Relaxed surfaces of HfAu (Cmcm)

Miller indices refer to the conventional cell with roughly a = 3.4 Å, b = 11.0 Å, c = 4.3 Å. A slab's termination, or an adsorbate's site, needn't be the most stable one. Unless it was free, the lattice is the bulk crystal's, which may come from another functional.

A (110) slab (10 Au and 10 Hf atoms), relaxed in r2SCAN:
20
Lattice="4.318 0 0 0 5.5001 0 0 0 30.8225" pbc="T T F"
Hf 1.08 2.437 7.879
Au 1.08 5.066 8.488
Au 3.239 1.332 8.949
Hf 3.239 4.015 9.859
Hf 1.08 1.492 10.916
Au 1.08 4.065 11.821
Au 3.239 0.351 12.3
Hf 3.239 2.969 13.248
Hf 1.08 0.286 14.219
Au 1.08 2.903 15.099
Au 3.239 4.666 15.724
Hf 3.239 1.782 16.603
Hf 1.08 4.6 17.574
Au 1.08 1.718 18.522
Au 3.239 3.504 19.002
Hf 3.239 0.576 19.907
Hf 1.08 3.553 20.963
Au 1.08 0.736 21.873
Au 3.239 2.502 22.334
Hf 3.239 5.131 22.943
